Relaxed surfaces of SbAc2Te2Ba (P-3m1)

Miller indices refer to the conventional cell with roughly a = 4.8 Å, c = 12.0 Å. A slab's termination, or an adsorbate's site, needn't be the most stable one. Unless it was free, the lattice is the bulk crystal's, which may come from another functional.

A (01-12) slab (8 Ac, 4 Ba, 4 Sb and 8 Te atoms), relaxed in r2SCAN+rVV10:
24
Lattice="4.7995 0 0 0 14.4882 0 0 0 26.1575" pbc="T T F"
Te 2.4 7.4 7.814
Te 2.4 2.326 7.921
Sb 2.4 12.086 7.937
Ba 0 4.84 7.976
Ac 0 9.817 8.14
Ac 0 14.397 8.222
Ba 2.4 7.228 11.334
Sb 0 -0.001 11.438
Ac 2.4 2.312 11.4
Te 0 4.741 11.366
Te 0 9.738 11.384
Ac 2.4 12.183 11.374
Sb 2.4 2.386 14.72
Ac 0 0.073 14.757
Ac 0 4.69 14.783
Te 2.4 7.135 14.774
Ba 0 9.645 14.824
Te 2.4 12.132 14.791
Ac 2.4 2.476 17.936
Ac 2.4 7.057 18.017
Te 0 0.059 18.236
Sb 0 4.787 18.22
Ba 2.4 12.033 18.181
Te 0 9.473 18.344

A (01-12) slab with Ac4Sb2Te4 beyond the crystal's formula (16 Ac, 6 Ba, 8 Sb and 16 Te atoms), relaxed in r2SCAN+rVV10:
46
Lattice="9.5991 0 0 0 14.4882 0 0 0 26.1575" pbc="T T F"
Te 2.473 7.527 7.84
Ba 4.803 4.881 7.851
Te 7.128 7.525 7.858
Te 2.46 2.295 7.994
Te 7.139 2.295 8.003
Sb 2.356 12.125 7.988
Sb 7.242 12.125 7.956
Ac 0 9.757 8.069
Ac 4.799 9.849 8.111
Ac 0 0.029 8.163
Ac 4.798 14.434 8.189
Te 4.8 4.748 11.338
Ba 2.365 7.19 11.255
Ba 7.23 7.193 11.271
Sb 0.002 0.008 11.42
Sb 4.796 0.012 11.444
Ac 7.215 2.35 11.368
Ac 2.381 2.35 11.36
Te 9.596 4.724 11.431
Te 0.002 9.746 11.364
Te 4.795 9.738 11.403
Ac 2.399 12.19 11.38
Ac 7.199 12.19 11.365
Sb 2.404 2.373 14.713
Sb 7.198 2.377 14.738
Te 7.203 12.149 14.726
Ac 4.818 0.034 14.798
Ac 9.583 0.035 14.789
Ac 0.001 4.683 14.792
Ac 4.801 4.683 14.778
Te 2.405 7.135 14.755
Te 7.197 7.127 14.794
Te 2.4 12.125 14.82
Ba 4.834 9.684 14.902
Ba 9.568 9.681 14.887
Ac 2.401 2.439 17.969
Ac 7.2 2.356 17.995
Ac 2.4 7.025 18.046
Ac 7.2 7.116 18.089
Te 0.061 0.09 18.154
Te 4.74 0.09 18.164
Sb 4.843 4.748 18.169
Sb 9.556 4.748 18.201
Te 0.071 9.348 18.299
Te 4.726 9.346 18.318
Ba 2.396 11.992 18.306

A (01-12) slab with Ac2Te2 beyond the crystal's formula (14 Ac, 6 Ba, 6 Sb and 14 Te atoms), relaxed in r2SCAN+rVV10:
40
Lattice="4.7995 0 0 0 28.9765 0 0 0 29.2982" pbc="T T F"
Te 0 4.451 7.945
Ac 2.4 2.36 8.166
Te 2.4 21.531 11.145
Ba 0 24.028 11.148
Te 2.4 26.558 11.057
Te 2.4 7.151 11.234
Te 2.4 12.17 11.203
Sb 2.4 16.819 11.234
Ac 0 28.943 11.224
Ac 0 4.736 11.293
Ba 0 9.627 11.266
Sb 2.4 2.341 11.351
Ac 0 19.126 11.445
Ac 0 14.57 11.494
Te 0 24 14.541
Te 0 0.038 14.598
Sb 0 4.77 14.649
Ac 2.4 7.07 14.642
Sb 0 19.258 14.649
Ac 2.4 21.554 14.623
Ba 2.4 26.511 14.569
Ac 2.4 2.47 14.657
Te 0 9.502 14.701
Ba 2.4 12.005 14.729
Ac 2.4 16.963 14.675
Te 0 14.517 14.758
Ac 0 23.946 17.804
Sb 2.4 7.199 17.947
Ac 0 19.39 17.853
Ac 0 4.804 18.005
Ba 0 28.889 18.033
Te 2.4 2.389 18.064
Ac 0 9.573 18.074
Sb 2.4 21.698 18.065
Te 2.4 26.346 18.095
Te 2.4 11.959 18.241
Ba 0 14.488 18.15
Te 2.4 16.986 18.154
Ac 2.4 7.18 21.133
Te 0 5.089 21.353

A (01-12) slab with Ac4Ba2Te4 beyond the crystal's formula (16 Ac, 8 Ba, 6 Sb and 16 Te atoms), relaxed in r2SCAN+rVV10:
46
Lattice="4.7995 0 0 0 28.9765 0 0 0 26.1575" pbc="T T F"
Te 2.4 21.869 7.772
Te 2.4 2.38 7.935
Te 2.4 7.553 7.876
Te 2.4 16.702 7.917
Sb 2.4 26.592 7.91
Ba 0 4.933 8.019
Ba 0 19.272 8.008
Ac 0 24.302 8.09
Ac 0 28.922 8.206
Ac 0 9.899 8.301
Ac 0 14.354 8.326
Ac 2.4 12.166 11.24
Ba 2.4 21.7 11.285
Te 0 24.229 11.326
Ac 2.4 26.678 11.344
Sb 0 0.01 11.423
Ac 2.4 2.331 11.408
Te 0 4.756 11.401
Ba 2.4 7.254 11.382
Ac 2.4 16.791 11.388
Te 0 19.216 11.415
Te 0 9.72 11.493
Sb 0 14.494 11.486
Ac 0 0.054 14.749
Sb 2.4 2.375 14.734
Te 2.4 12.146 14.743
Sb 2.4 16.867 14.672
Te 2.4 21.642 14.664
Ac 0 4.684 14.813
Te 2.4 7.133 14.831
Ac 0 14.57 14.769
Ba 0 24.107 14.776
Te 2.4 26.605 14.757
Ba 0 9.662 14.872
Ac 0 19.195 14.918
Ac 2.4 17.007 17.832
Ac 2.4 21.462 17.856
Ac 2.4 2.439 17.951
Ac 2.4 7.06 18.068
Ba 2.4 12.089 18.149
Ba 2.4 26.428 18.139
Te 0 0.004 18.223
Sb 0 4.769 18.248
Te 0 14.659 18.241
Te 0 23.808 18.281
Te 0 9.493 18.385

A (01-12) slab with Ac4Sb2Te4 beyond the crystal's formula (16 Ac, 6 Ba, 8 Sb and 16 Te atoms), relaxed in r2SCAN+rVV10:
46
Lattice="4.7995 0 0 0 28.9765 0 0 0 29.5617" pbc="T T F"
Te 2.4 7.75 7.664
Ac 0 9.904 7.855
Sb 2.4 12.289 7.911
Ac 0 14.657 8.078
Te 2.4 16.879 8.103
Ba 2.4 7.076 10.928
Te 0 9.744 11.187
Ac 2.4 12.209 11.219
Te 0 4.578 11.297
Ac 2.4 16.941 11.347
Sb 0 14.543 11.38
Ba 2.4 21.777 11.438
Te 0 24.284 11.424
Sb 0 28.888 11.423
Te 0 19.336 11.481
Ac 2.4 2.214 11.561
Ac 2.4 26.659 11.726
Te 2.4 7.124 14.546
Ba 0 9.623 14.628
Ac 0 4.694 14.703
Te 2.4 12.124 14.668
Ac 0 14.57 14.706
Sb 2.4 2.385 14.781
Sb 2.4 16.873 14.781
Ac 0 0.076 14.858
Ac 0 19.176 14.856
Te 2.4 21.622 14.893
Ba 0 24.124 14.934
Te 2.4 26.622 15.016
Ac 2.4 7.088 17.836
Ac 2.4 2.556 18.001
Sb 0 4.858 18.139
Te 0 9.463 18.138
Ba 2.4 11.969 18.123
Te 0 14.41 18.081
Ac 2.4 16.805 18.215
Sb 0 19.203 18.182
Te 0 0.192 18.265
Ac 2.4 21.537 18.343
Te 0 24.002 18.375
Ba 2.4 26.67 18.633
Te 2.4 16.867 21.458
Ac 0 19.089 21.484
Sb 2.4 21.457 21.651
Ac 0 23.843 21.707
Te 2.4 25.996 21.897
